Relaxed surfaces of Sr4Pd5Zn3 (Pm)

Miller indices refer to the conventional cell with roughly a = 7.3 Å, b = 4.5 Å, c = 8.0 Å, beta = 90.2°. A slab's termination, or an adsorbate's site, needn't be the most stable one. Unless it was free, the lattice is the bulk crystal's, which may come from another functional.

A (101) slab (10 Pd, 8 Sr and 6 Zn atoms), relaxed in r2SCAN with the first 12 atoms held:
24
Lattice="4.5254 0 0 0 10.7657 0 0 0 24.3209" pbc="T T F"
Zn 2.263 1.551 9.873
Pd 0 7.15 10.012
Pd 0 0.716 10.813
Zn 2.263 6.033 10.852
Sr 0 3.857 11.003
Sr 2.263 9.324 11.153
Sr 0 7.122 13.168
Sr 2.263 1.622 13.296
Pd 2.263 4.898 13.307
Pd 0 10.293 13.318
Zn 0 4.029 14.37
Pd 2.263 9.159 14.415
Sr 0 1.912 7.608
Sr 2.263 7.1 7.754
Pd 0 5.074 8.26
Pd 2.263 10.38 8.261
Pd 2.263 3.827 8.857
Zn 0 9.487 8.86
Zn 2.263 6.813 15.431
Pd 0 1.646 15.548
Pd 0 5.912 16.041
Zn 2.263 0.525 16.083
Sr 0 9.052 16.478
Sr 2.263 3.769 16.66

A (10-1) slab (10 Pd, 8 Sr and 6 Zn atoms), relaxed in r2SCAN with the first 12 atoms held:
24
Lattice="4.5254 0 0 0 10.9421 0 0 0 24.1189" pbc="T T F"
Zn 2.263 4.224 9.869
Pd 0 9.737 9.934
Zn 2.263 10.705 10.735
Sr 2.263 7.287 10.927
Sr 0 1.949 11.039
Pd 0 5.103 10.956
Pd 2.263 0.774 13.119
Sr 0 9.658 13.079
Sr 2.263 4.039 13.169
Zn 0 6.299 13.37
Pd 0 1.911 14.214
Pd 2.263 7.392 14.201
Sr 0 4.074 7.619
Sr 2.263 9.225 7.679
Pd 2.263 6.042 8.148
Zn 0 0.727 8.23
Pd 0 7.327 8.732
Pd 2.263 1.778 8.808
Pd 0 4.43 15.371
Zn 2.263 9.749 15.35
Zn 2.263 5.385 15.939
Pd 0 10.684 15.893
Sr 2.263 1.973 16.316
Sr 0 7.626 16.424

A (201) slab (20 Pd, 16 Sr and 12 Zn atoms), relaxed in r2SCAN with the first 22 atoms held:
48
Lattice="4.5254 0 0 0 17.2324 0 0 0 29.9639" pbc="T T F"
Sr 0 4.883 12.016
Pd 0 8.321 12.121
Zn 2.263 6.994 12.563
Pd 0 0.043 12.838
Sr 2.263 2.036 13.482
Pd 2.263 15.852 13.518
Zn 2.263 13.265 13.629
Sr 2.263 10.02 13.893
Pd 0 12.175 14.255
Pd 2.263 5.14 14.532
Sr 0 7.293 15.105
Zn 0 3.978 15.264
Sr 0 15.093 15.432
Pd 0 1.298 15.537
Zn 2.263 17.204 15.979
Pd 0 10.252 16.253
Pd 2.263 8.829 16.934
Sr 2.263 12.246 16.898
Zn 2.263 6.242 17.045
Sr 2.263 2.997 17.309
Pd 0 5.152 17.671
Pd 2.263 15.349 17.947
Sr 0 4.086 8.253
Zn 0 0.507 8.363
Pd 2.263 1.686 8.361
Pd 0 15.21 8.901
Zn 2.263 13.877 9.321
Pd 0 6.944 9.812
Sr 2.263 9.047 9.93
Pd 2.263 5.565 10.012
Zn 2.263 3.106 10.38
Sr 2.263 16.904 10.514
Pd 0 1.926 10.656
Pd 2.263 12.061 11.255
Sr 0 14.207 11.703
Zn 0 10.928 11.784
Sr 0 0.202 18.485
Zn 0 14.118 18.631
Sr 0 8.122 18.82
Pd 0 11.545 19.055
Zn 2.263 10.328 19.211
Pd 0 3.168 19.632
Pd 2.263 1.707 20.28
Sr 2.263 4.903 20.453
Zn 2.263 16.429 20.549
Sr 2.263 13.18 20.792
Pd 0 15.404 20.819
Sr 0 1.084 22.161

A (100) slab (10 Pd, 8 Sr and 6 Zn atoms), relaxed in r2SCAN with the first 8 atoms held:
24
Lattice="4.5254 0 0 0 7.8096 0 0 0 29.1318" pbc="T T F"
Pd 0 0.746 12.443
Pd 2.263 6.978 12.433
Sr 0 5.458 13.822
Sr 2.263 2.257 13.895
Zn 2.263 7.117 15.237
Pd 0 0.694 15.42
Pd 2.263 4.588 16.196
Zn 0 3.224 16.346
Zn 2.263 7.151 7.874
Pd 0 0.762 8.071
Zn 0 3.33 8.659
Pd 2.263 4.621 8.852
Sr 0 6.347 10.112
Sr 2.263 1.6 10.156
Zn 2.263 4.593 11.441
Pd 0 3.348 11.545
Sr 0 6.236 17.608
Sr 2.263 1.511 17.707
Zn 2.263 4.466 19.049
Pd 0 3.266 19.256
Pd 2.263 6.882 19.82
Pd 0 0.626 19.904
Sr 2.263 1.916 21.397
Sr 0 5.631 21.366
